Relaxed structures: F-43m CdTe(100) on I4/mcm BaTe2(112)

6 cells of CdTe(100) on 2 of BaTe2(112), with [010] along [11-1]; the film is strained by +4.1% and +3.9% in the plane and −5.7% along its normal. The learned potential PET-MAD placed the film on the substrate, for up to three pairs of terminations. DFT then relaxed up to 6 Å on each side of the interface, with the rest of the substrate held and the rest of the film rigid, and the same atoms of each slab alone.

The interface (28 Ba, 42 Cd and 98 Te atoms), relaxed in r2SCAN+rVV10:
168
Lattice="6.7786 0 0 0 20.3824 0 0 0 57.6" pbc="T T F"
Te 5.68 7.645 7.281
Te 5.68 17.836 7.281
Te 4.517 1.152 8.204
Te 4.516 3.946 8.204
Te 4.517 11.343 8.204
Te 4.516 14.137 8.204
Ba 1.087 5.148 8.349
Ba 1.087 15.339 8.349
Ba 1.089 10.141 8.351
Ba 1.089 20.332 8.351
Te 3.592 7.648 9.106
Te 3.592 17.839 9.106
Te 1.753 2.55 10.657
Te 1.753 12.741 10.657
Ba 4.125 0.016 11.597
Ba 4.123 5.083 11.596
Te 0.747 6.253 11.621
Te 0.749 9.028 11.622
Ba 4.125 10.207 11.597
Ba 4.123 15.274 11.596
Te 0.747 16.444 11.621
Te 0.749 19.22 11.622
Te 6.461 2.548 12.529
Te 6.461 12.739 12.529
Te 4.729 7.643 14.048
Te 4.729 17.835 14.048
Ba 0.291 0 14.969
Te 3.68 1.152 14.969
Te 3.68 3.944 14.969
Ba 0.291 5.096 14.969
Ba 0.291 10.191 14.969
Te 3.68 11.343 14.969
Te 3.68 14.135 14.969
Ba 0.291 15.287 14.969
Te 2.631 7.643 15.889
Te 2.631 17.835 15.889
Te 0.899 2.548 17.409
Te 0.899 12.739 17.409
Ba 3.239 0 18.329
Ba 3.239 5.096 18.329
Te 6.628 6.247 18.329
Te 6.628 9.04 18.329
Ba 3.239 10.191 18.329
Ba 3.239 15.287 18.329
Te 6.628 16.439 18.329
Te 6.628 19.231 18.329
Te 5.579 2.548 19.25
Te 5.579 12.739 19.25
Te 3.847 7.643 20.769
Te 3.847 17.835 20.769
Ba 6.187 0 21.69
Te 2.798 1.152 21.69
Te 2.798 3.944 21.69
Ba 6.187 5.096 21.69
Ba 6.187 10.191 21.69
Te 2.798 11.343 21.69
Te 2.798 14.135 21.69
Ba 6.187 15.287 21.69
Te 1.748 7.643 22.61
Te 1.748 17.835 22.61
Te 0.017 2.548 24.129
Te 0.017 12.739 24.129
Ba 2.407 5.049 25.013
Ba 2.425 10.21 25.038
Ba 2.383 15.307 24.996
Ba 2.421 20.378 24.955
Te 5.822 6.257 25.054
Te 5.839 9.066 25.066
Te 5.763 16.462 25.122
Te 5.8 19.256 25.105
Te 4.736 2.519 26.009
Te 4.744 12.816 26.05
Te 3.224 7.565 27.226
Te 2.923 17.889 27.42
Te 1.885 1.209 28.119
Te 1.866 14.027 28.215
Te 1.844 3.967 28.347
Te 1.584 11.223 28.36
Ba 5.251 0.041 28.532
Ba 5.291 4.969 28.525
Ba 5.289 15.381 28.509
Te 0.87 7.732 28.68
Ba 5.064 10.244 28.681
Te 0.772 17.916 29.186
Cd 1.651 20.36 30.761
Cd 1.762 13.856 31.081
Cd 1.638 7.176 31.318
Te 6.626 1.945 31.623
Te 3.748 18.817 31.7
Te 3.57 5.329 31.796
Te 3.651 12.008 31.777
Te 6.599 15.571 31.922
Te 6.45 8.985 32.016
Cd 1.715 3.535 33.163
Cd 1.801 17.304 33.226
Cd 1.75 10.482 33.306
Cd 5.14 0.254 33.375
Cd 5.082 6.994 33.543
Cd 5.089 13.769 33.506
Te 3.394 1.946 34.855
Te 0.107 5.26 34.861
Te 3.357 8.764 34.93
Te 0.077 12.106 34.941
Te 3.37 15.554 34.885
Te 0.08 18.909 34.865
Cd 1.726 0.236 36.417
Cd 5.116 3.633 36.417
Cd 1.726 7.03 36.417
Cd 5.116 10.427 36.417
Cd 1.726 13.824 36.417
Cd 5.116 17.221 36.417
Te 0.032 1.934 37.955
Te 3.421 5.332 37.955
Te 0.032 8.729 37.955
Te 3.421 12.126 37.955
Te 0.032 15.523 37.955
Te 3.421 18.92 37.955
Cd 5.116 0.236 39.494
Cd 1.726 3.633 39.494
Cd 5.116 7.03 39.494
Cd 1.726 10.427 39.494
Cd 5.116 13.824 39.494
Cd 1.726 17.221 39.494
Te 3.421 1.934 41.032
Te 0.032 5.332 41.032
Te 3.421 8.729 41.032
Te 0.032 12.126 41.032
Te 3.421 15.523 41.032
Te 0.032 18.92 41.032
Cd 1.726 0.236 42.571
Cd 5.116 3.633 42.571
Cd 1.726 7.03 42.571
Cd 5.116 10.427 42.571
Cd 1.726 13.824 42.571
Cd 5.116 17.221 42.571
Te 0.032 1.934 44.11
Te 3.421 5.332 44.11
Te 0.032 8.729 44.11
Te 3.421 12.126 44.11
Te 0.032 15.523 44.11
Te 3.421 18.92 44.11
Cd 5.116 0.236 45.648
Cd 1.726 3.633 45.648
Cd 5.116 7.03 45.648
Cd 1.726 10.427 45.648
Cd 5.116 13.824 45.648
Cd 1.726 17.221 45.648
Te 3.41 1.943 47.185
Te 0.038 5.321 47.187
Te 3.41 8.737 47.185
Te 0.038 12.116 47.187
Te 3.41 15.531 47.185
Te 0.038 18.91 47.187
Cd 1.721 0.238 48.746
Cd 5.109 3.634 48.744
Cd 1.721 7.032 48.746
Cd 5.109 10.428 48.744
Cd 1.721 13.826 48.746
Cd 5.109 17.222 48.744
Te 6.638 1.773 50.328
Cd 1.724 3.639 50.311
Te 3.589 5.507 50.324
Te 6.638 8.567 50.328
Cd 1.724 10.433 50.311
Te 3.589 12.301 50.324
Te 6.638 15.361 50.328
Cd 1.724 17.227 50.311
Te 3.589 19.096 50.324

The strained slab of F-43m CdTe(100) alone (42 Cd and 42 Te atoms), relaxed in r2SCAN+rVV10:
84
Lattice="6.7786 0 0 0 20.3824 0 0 0 32" pbc="T T F"
Cd 1.723 0.229 6.733
Te 6.643 2.102 6.708
Te 3.592 5.158 6.702
Cd 1.723 7.022 6.732
Te 6.644 8.895 6.709
Te 3.593 11.952 6.701
Cd 1.723 13.818 6.734
Te 6.644 15.69 6.709
Te 3.593 18.747 6.701
Cd 5.118 0.229 8.289
Cd 1.735 3.629 8.293
Cd 5.118 7.023 8.289
Cd 1.735 10.424 8.293
Cd 5.118 13.817 8.29
Cd 1.735 17.218 8.293
Te 3.42 1.922 9.854
Te 0.047 5.339 9.851
Te 3.419 8.717 9.853
Te 0.047 12.132 9.851
Te 3.42 15.51 9.854
Te 0.047 18.927 9.851
Cd 1.732 0.233 11.387
Cd 5.122 3.63 11.387
Cd 1.732 7.027 11.387
Cd 5.122 10.424 11.387
Cd 1.732 13.821 11.387
Cd 5.122 17.218 11.387
Te 0.038 1.931 12.926
Te 3.427 5.329 12.926
Te 0.038 8.726 12.926
Te 3.427 12.123 12.926
Te 0.038 15.52 12.926
Te 3.427 18.917 12.926
Cd 5.122 0.233 14.464
Cd 1.732 3.63 14.464
Cd 5.122 7.027 14.464
Cd 1.732 10.424 14.464
Cd 5.122 13.821 14.464
Cd 1.732 17.218 14.464
Te 3.427 1.931 16.003
Te 0.038 5.329 16.003
Te 3.427 8.726 16.003
Te 0.038 12.123 16.003
Te 3.427 15.52 16.003
Te 0.038 18.917 16.003
Cd 1.732 0.233 17.542
Cd 5.122 3.63 17.542
Cd 1.732 7.027 17.542
Cd 5.122 10.424 17.542
Cd 1.732 13.821 17.542
Cd 5.122 17.218 17.542
Te 0.038 1.931 19.08
Te 3.427 5.329 19.08
Te 0.038 8.726 19.08
Te 3.427 12.123 19.08
Te 0.038 15.52 19.08
Te 3.427 18.917 19.08
Cd 5.122 0.233 20.619
Cd 1.732 3.63 20.619
Cd 5.122 7.027 20.619
Cd 1.732 10.424 20.619
Cd 5.122 13.821 20.619
Cd 1.732 17.218 20.619
Te 3.415 1.94 22.156
Te 0.044 5.318 22.157
Te 3.415 8.734 22.156
Te 0.044 12.113 22.157
Te 3.415 15.528 22.156
Te 0.044 18.907 22.157
Cd 1.727 0.235 23.717
Cd 5.115 3.631 23.715
Cd 1.727 7.029 23.717
Cd 5.115 10.425 23.715
Cd 1.727 13.823 23.717
Cd 5.115 17.219 23.715
Te 6.643 1.77 25.299
Cd 1.73 3.635 25.282
Te 3.595 5.504 25.295
Te 6.643 8.564 25.299
Cd 1.73 10.43 25.282
Te 3.595 12.298 25.295
Te 6.643 15.358 25.299
Cd 1.73 17.224 25.282
Te 3.595 19.093 25.295

The interface (28 Ba, 42 Cd and 98 Te atoms), relaxed in r2SCAN+rVV10:
168
Lattice="6.7786 0 0 0 20.3824 0 0 0 60.48" pbc="T T F"
Te 5.68 7.645 7.611
Te 5.68 17.836 7.611
Te 4.517 1.152 8.535
Te 4.516 3.946 8.535
Te 4.517 11.343 8.535
Te 4.516 14.137 8.535
Ba 1.087 5.148 8.68
Ba 1.089 10.141 8.682
Ba 1.087 15.339 8.68
Ba 1.089 20.332 8.682
Te 3.592 7.648 9.437
Te 3.592 17.839 9.437
Te 1.753 2.55 10.987
Te 1.753 12.741 10.987
Ba 4.125 0.016 11.928
Ba 4.123 5.083 11.927
Ba 4.125 10.207 11.928
Ba 4.123 15.274 11.927
Te 0.747 6.253 11.952
Te 0.749 9.028 11.953
Te 0.747 16.444 11.952
Te 0.749 19.22 11.953
Te 6.461 2.548 12.86
Te 6.461 12.739 12.86
Te 4.729 7.643 14.379
Te 4.729 17.835 14.379
Ba 0.291 0 15.3
Te 3.68 1.152 15.3
Te 3.68 3.944 15.3
Ba 0.291 5.096 15.3
Ba 0.291 10.191 15.3
Te 3.68 11.343 15.3
Te 3.68 14.135 15.3
Ba 0.291 15.287 15.3
Te 2.631 7.643 16.22
Te 2.631 17.835 16.22
Te 0.899 2.548 17.739
Te 0.899 12.739 17.739
Ba 3.239 0 18.66
Ba 3.239 5.096 18.66
Te 6.628 6.247 18.66
Te 6.628 9.04 18.66
Ba 3.239 10.191 18.66
Ba 3.239 15.287 18.66
Te 6.628 16.439 18.66
Te 6.628 19.231 18.66
Te 5.579 2.548 19.581
Te 5.579 12.739 19.581
Te 3.847 7.643 21.1
Te 3.847 17.835 21.1
Ba 6.187 0 22.02
Te 2.798 1.152 22.02
Te 2.798 3.944 22.02
Ba 6.187 5.096 22.02
Ba 6.187 10.191 22.02
Te 2.798 11.343 22.02
Te 2.798 14.135 22.02
Ba 6.187 15.287 22.02
Te 1.748 7.643 22.941
Te 1.748 17.835 22.941
Te 0.017 2.548 24.46
Te 0.017 12.739 24.46
Te 5.787 8.962 25.289
Ba 2.349 15.345 25.341
Te 5.759 16.45 25.328
Ba 2.363 0.06 25.429
Ba 2.394 5.014 25.438
Te 5.794 6.174 25.387
Ba 2.383 10.137 25.37
Te 5.751 19.239 25.377
Te 4.642 12.733 26.266
Te 4.761 2.499 26.389
Te 2.916 17.832 27.7
Te 3.08 7.647 27.752
Ba 5.533 10.218 28.515
Ba 5.29 15.325 28.617
Te 2.016 1.109 28.807
Te 1.916 3.9 28.796
Ba 5.31 5.088 28.805
Ba 5.389 20.23 28.805
Te 2.104 11.412 29.086
Te 0.946 7.684 29.584
Te 1.857 14.181 29.647
Te 0.84 17.623 29.612
Te 5.559 2.489 30.988
Te 4.457 17.287 31.206
Cd 2.361 9.429 31.304
Te 5.077 8.939 31.536
Cd 3.189 14.951 32.124
Cd 3.665 1.449 32.616
Cd 6.725 17.762 32.627
Cd 6.512 4.074 33.023
Cd 6.075 10.946 33.066
Te 5.002 6.173 33.9
Te 4.817 13.239 33.891
Te 1.583 9.706 34.045
Te 5.156 19.822 34.049
Te 1.828 2.741 34.236
Te 1.709 16.315 34.154
Cd 6.686 7.763 35.497
Cd 6.751 1.087 35.645
Cd 3.498 4.618 35.632
Cd 3.373 11.33 35.561
Cd 6.695 14.639 35.589
Cd 3.44 18.162 35.569
Te 5.064 2.799 37.118
Te 1.675 6.196 37.118
Te 5.064 9.593 37.118
Te 1.675 12.99 37.118
Te 5.064 16.387 37.118
Te 1.675 19.784 37.118
Cd 3.369 1.1 38.657
Cd 6.759 4.497 38.657
Cd 3.369 7.894 38.657
Cd 6.759 11.291 38.657
Cd 3.369 14.688 38.657
Cd 6.759 18.085 38.657
Te 1.675 2.799 40.196
Te 5.064 6.196 40.196
Te 1.675 9.593 40.196
Te 5.064 12.99 40.196
Te 1.675 16.387 40.196
Te 5.064 19.784 40.196
Cd 6.759 1.1 41.734
Cd 3.369 4.497 41.734
Cd 6.759 7.894 41.734
Cd 3.369 11.291 41.734
Cd 6.759 14.688 41.734
Cd 3.369 18.085 41.734
Te 5.064 2.799 43.273
Te 1.675 6.196 43.273
Te 5.064 9.593 43.273
Te 1.675 12.99 43.273
Te 5.064 16.387 43.273
Te 1.675 19.784 43.273
Cd 3.369 1.1 44.811
Cd 6.759 4.497 44.811
Cd 3.369 7.894 44.811
Cd 6.759 11.291 44.811
Cd 3.369 14.688 44.811
Cd 6.759 18.085 44.811
Te 1.675 2.799 46.35
Te 5.064 6.196 46.35
Te 1.675 9.593 46.35
Te 5.064 12.99 46.35
Te 1.675 16.387 46.35
Te 5.064 19.784 46.35
Cd 6.773 1.119 47.876
Cd 3.353 4.481 47.879
Cd 6.773 7.913 47.876
Cd 3.353 11.275 47.879
Cd 6.773 14.707 47.876
Cd 3.353 18.069 47.879
Te 5.069 2.801 49.439
Te 1.679 6.207 49.435
Te 5.069 9.595 49.439
Te 1.679 13.002 49.435
Te 5.069 16.39 49.439
Te 1.679 19.796 49.435
Cd 3.829 0.661 50.837
Cd 6.308 4.971 50.824
Cd 3.829 7.456 50.837
Cd 6.308 11.765 50.824
Cd 3.829 14.25 50.837
Cd 6.308 18.559 50.824
Te 5.014 6.155 52.864
Te 5.014 12.949 52.864
Te 5.014 19.744 52.864

The strained slab of F-43m CdTe(100) alone (42 Cd and 42 Te atoms), relaxed in r2SCAN+rVV10:
84
Lattice="6.7786 0 0 0 20.3824 0 0 0 35.84" pbc="T T F"
Te 5.061 2.812 6.792
Te 5.063 9.607 6.792
Te 5.06 16.4 6.792
Cd 3.833 1.558 8.812
Cd 6.318 4.042 8.809
Cd 3.833 8.353 8.81
Cd 6.321 10.835 8.81
Cd 3.832 15.147 8.813
Cd 6.318 17.63 8.808
Te 1.683 2.801 10.229
Te 5.073 6.199 10.219
Te 1.684 9.594 10.23
Te 5.074 12.992 10.219
Te 1.682 16.39 10.229
Te 5.074 19.786 10.22
Cd 0.001 1.086 11.776
Cd 3.362 4.521 11.775
Cd 0 7.88 11.776
Cd 3.363 11.316 11.775
Cd 0 14.674 11.776
Cd 3.362 18.109 11.775
Te 5.07 2.802 13.306
Te 1.681 6.199 13.306
Te 5.07 9.596 13.306
Te 1.681 12.993 13.306
Te 5.07 16.39 13.306
Te 1.681 19.788 13.306
Cd 3.375 1.104 14.844
Cd 6.765 4.501 14.844
Cd 3.375 7.898 14.844
Cd 6.765 11.295 14.844
Cd 3.375 14.692 14.844
Cd 6.765 18.089 14.844
Te 1.681 2.802 16.383
Te 5.07 6.199 16.383
Te 1.681 9.596 16.383
Te 5.07 12.993 16.383
Te 1.681 16.39 16.383
Te 5.07 19.788 16.383
Cd 6.765 1.104 17.921
Cd 3.375 4.501 17.921
Cd 6.765 7.898 17.921
Cd 3.375 11.295 17.921
Cd 6.765 14.692 17.921
Cd 3.375 18.089 17.921
Te 5.07 2.802 19.46
Te 1.681 6.199 19.46
Te 5.07 9.596 19.46
Te 1.681 12.993 19.46
Te 5.07 16.39 19.46
Te 1.681 19.788 19.46
Cd 3.375 1.104 20.998
Cd 6.765 4.501 20.998
Cd 3.375 7.898 20.998
Cd 6.765 11.295 20.998
Cd 3.375 14.692 20.998
Cd 6.765 18.089 20.998
Te 1.681 2.802 22.537
Te 5.07 6.199 22.537
Te 1.681 9.596 22.537
Te 5.07 12.993 22.537
Te 1.681 16.39 22.537
Te 5.07 19.788 22.537
Cd 0.001 1.123 24.064
Cd 3.359 4.485 24.067
Cd 0.001 7.917 24.064
Cd 3.359 11.279 24.067
Cd 0.001 14.711 24.064
Cd 3.359 18.073 24.067
Te 5.075 2.805 25.626
Te 1.685 6.211 25.622
Te 5.075 9.599 25.626
Te 1.685 13.005 25.622
Te 5.075 16.393 25.626
Te 1.685 19.799 25.622
Cd 3.835 0.665 27.025
Cd 6.314 4.975 27.011
Cd 3.835 7.459 27.025
Cd 6.314 11.769 27.011
Cd 3.835 14.253 27.025
Cd 6.314 18.563 27.011
Te 5.02 6.159 29.051
Te 5.02 12.953 29.051
Te 5.02 19.747 29.051
